Relaxed structures: Cu4N

In Cu4N, a fraction x of the Cu atoms was replaced by Mn. Every composition used one cell of 10 atoms with 8 of these sites, and the atoms and the lattice relaxed.

Cu4N (Pm-3m), relaxed in PBEsol (Quantum ESPRESSO):
{"group": "Pm-3m", "cell": {"a": 3.798}, "sites": [["Cu", "1a", 0, 0, 0], ["Cu", "3c", 0, 0.5, 0.5], ["N", "1b", 0.5, 0.5, 0.5]]}

MnCu3N (Pm-3m), spin-polarized, relaxed in r2SCAN (VASP):
{"group": "Pm-3m", "cell": {"a": 3.908}, "sites": [["Cu", "3c", 0, 0.5, 0.5], ["Mn", "1a", 0, 0, 0], ["N", "1b", 0.5, 0.5, 0.5]]}

MnCu3N (Pm-3m), spin-polarized, relaxed in PBEsol (Quantum ESPRESSO):
{"group": "Pm-3m", "cell": {"a": 3.852}, "sites": [["Cu", "3c", 0, 0.5, 0.5], ["Mn", "1a", 0, 0, 0], ["N", "1b", 0.5, 0.5, 0.5]]}

Mn2Cu2N (P4/mmm), spin-polarized, relaxed in r2SCAN (VASP):
{"group": "P4/mmm", "cell": {"a": 3.92, "c": 3.885}, "sites": [["Cu", "2e", 0, 0.5, 0.5], ["Mn", "1a", 0, 0, 0], ["Mn", "1c", 0.5, 0.5, 0], ["N", "1d", 0.5, 0.5, 0.5]]}
